Relaxed structures: amorphous In51Zn29Sn20 oxide

A learned potential made each cell by melting and quenching, and DFT then relaxed it at 0 K.

A cell of the glass, with its volume free (In20O57Sn8Zn11), relaxed in r2SCAN+rVV10:
96
Lattice="10.8242 0 0 0 10.8242 0 0 0 10.8242" pbc="T T T"
O 7.934 0.421 0.019
O 5.35 2.726 0.215
In 6.832 9.433 0.401
O 2.937 4.561 0.61
O 0.217 4.017 0.737
O 3.028 7.611 0.659
O 2.623 1.932 1.09
Sn 7.258 4.986 1.073
In 9.875 7.91 1.109
O 5.364 10.793 1.144
In 6.751 1.627 1.42
O 8.061 3.217 1.456
O 2.135 9.939 1.579
O 10.421 0.955 1.718
In 4.13 3.341 1.886
In 1.565 5.407 1.914
O 0.722 7.255 2.033
O 8.564 6.131 2.136
In 10.026 2.932 2.167
Zn 1.561 0.76 2.275
O 5.663 4.817 2.286
O 6.622 8.691 2.294
Sn 2.597 8.277 2.527
O 9.494 8.918 2.929
O 5.122 1.876 3.022
Zn 9.277 10.797 3
O 7.507 0.735 3.234
O 2.948 6.408 3.283
O 0.616 4.312 3.428
In 5.728 10.309 3.403
In 7.837 7.661 3.578
Zn 9.539 5.091 3.684
O 4.073 9.079 3.694
O 3.517 3.865 3.952
In 4.832 5.608 3.988
O 9.197 3.242 4.06
O 1.816 1.017 4.156
Zn 10.57 8.494 4.549
O 1.645 8.594 4.523
O 9.57 6.718 4.588
O 6.606 6.439 4.692
Sn 4.608 2.38 4.945
O 9.489 0.153 5.032
In 7.908 1.986 4.962
O 7.043 9.093 5.087
In 2.986 10.284 5.057
O 4.848 0.424 5.246
In 1.648 3.766 5.207
O 6.309 3.387 5.291
Zn 2.391 6.921 5.256
Zn 0.35 0.896 5.473
O 4.188 6.512 5.766
Sn 5.834 7.646 6.18
O 1.241 5.686 6.25
O 0.509 2.541 6.448
O 3.27 2.823 6.365
In 9.967 6.219 6.515
O 9.833 8.52 6.461
Sn 8.365 9.972 6.535
O 7.494 0.963 6.717
Zn 6.986 4.463 6.794
O 1.8 10.734 6.769
O 4.224 8.932 6.889
O 8.998 4.408 7.054
O 6.604 6.26 7.429
O 6.904 8.918 7.641
In 1.977 1.798 7.746
Zn 2.343 9.203 7.762
Zn 1.977 5.893 8.198
O 6.495 3.397 8.331
O 9.309 10.41 8.356
O 9.589 6.579 8.511
O 1.42 7.793 8.535
Sn 5.162 9.624 8.5
In 7.415 1.591 8.743
In 10.255 8.554 8.685
O 0.86 4.358 8.948
O 3.728 5.71 8.875
Sn 9.661 4.291 8.972
O 5.631 0.584 9.098
In 7.386 6.808 9.243
O 3.28 2.581 9.256
In 4.869 4.059 9.333
O 9.203 2.405 9.406
O 3.301 10.083 9.385
O 0.982 1.44 9.644
O 5.635 8.274 9.89
In 10.012 0.546 10.274
O 8.461 5.184 10.267
Zn 4.288 6.76 10.425
Sn 1.7 3.175 10.474
O 5.952 5.673 10.508
O 8.384 8.156 10.529
In 4.039 0.926 10.595
Zn 2.027 9.059 10.596
O 0.041 9.345 10.565

A cell of the glass, with its volume free (In22O61Sn8Zn12), relaxed in r2SCAN+rVV10:
103
Lattice="11.0191 0 0 0 11.0191 0 0 0 11.0191" pbc="T T T"
O 9.763 0.584 0.035
Sn 2.55 3.733 0.178
Sn 0.331 6.78 0.168
O 9.327 6.387 0.474
O 7.584 8.377 0.709
O 2.164 7.548 0.805
O 10.466 8.66 0.896
In 0.165 1.646 1.098
O 1.425 10.899 1.129
O 3.551 2.165 1.272
O 10.423 3.551 1.262
O 4.915 8.771 1.307
In 8.59 4.488 1.377
Sn 5.995 7.117 1.479
O 6.354 0.075 1.558
In 5.668 2.035 1.584
O 6.557 5.145 1.633
Zn 3.286 0.2 1.693
O 7.79 2.466 1.701
O 2.439 4.435 2.105
O 0.471 6.246 2.184
Sn 9.01 7.639 2.165
Sn 2.48 6.45 2.497
In 0.256 9.826 2.479
O 4.457 6.372 2.582
O 1.076 2.176 2.976
In 0.22 4.16 3.039
Zn 3.083 2.785 3.139
O 9.042 5.707 3.086
O 7.163 7.94 3.135
In 5.827 9.849 3.209
O 9.65 10.975 3.298
O 5.174 2.951 3.42
In 8.346 1.502 3.469
Zn 5.368 4.894 3.531
O 3.956 10.935 3.495
O 10.195 8.318 3.705
O 2.283 7.73 4.076
O 6.718 0.515 4.24
O 9.463 3.2 4.174
O 1.021 10.336 4.355
O 1.19 5.094 4.567
Zn 2.863 9.74 4.593
Zn 1.161 1.24 4.664
O 5.067 8.646 4.808
Sn 8.63 4.919 4.918
O 6.747 5.636 4.926
In 5.046 1.447 5.079
O 2.96 2.171 5.063
O 4.065 5.229 5.095
In 0.475 7.032 5.051
Zn 6.74 7.684 5.195
In 9.841 9.951 5.211
Zn 2.537 4.159 5.613
In 3.705 7.235 5.729
O 9.783 6.191 5.907
O 8.093 8.721 6.157
O 8.948 0.318 6.449
O 0.603 1.573 6.455
O 8.148 3.773 6.459
O 10.995 8.652 6.539
O 2.893 9.246 6.535
O 5.202 2.781 6.624
In 5.574 4.795 6.603
O 5.793 0.205 6.941
In 9.749 2.195 6.917
O 1.826 6.722 6.895
O 5.206 6.793 7.111
Zn 2.332 2.024 7.216
O 2.456 3.912 7.518
In 9.387 7.604 7.473
In 7.568 10.218 7.701
In 4.33 10.041 7.844
Sn 1.498 8.485 7.969
O 10.363 4.011 8.054
O 3.389 0.857 8.315
In 1.06 5.149 8.333
In 5.97 1.943 8.368
O 8.283 2.232 8.489
O 6.329 4.255 8.475
Sn 8.409 4.319 8.465
O 8.255 6.296 8.539
Zn 5.024 7.286 8.919
O 5.898 9.082 8.884
O 8.868 9.009 9.009
O 0.261 7.176 9.105
O 3.256 8.379 9.053
O 0.849 10.006 9.167
O 7.041 0.284 9.525
In 2.174 0.382 9.953
Zn 8.009 7.407 10.091
Zn 10.131 9.898 10.187
O 3.907 4.767 10.339
O 8.125 4.011 10.447
O 1.419 2.245 10.467
O 5.906 2.413 10.535
In 5.919 4.548 10.516
O 1.15 5.067 10.462
O 5.98 6.678 10.472
In 8.128 1.777 10.593
In 6.083 9.985 10.845
O 3.872 10.61 10.878
Zn 3.362 8.721 11.004
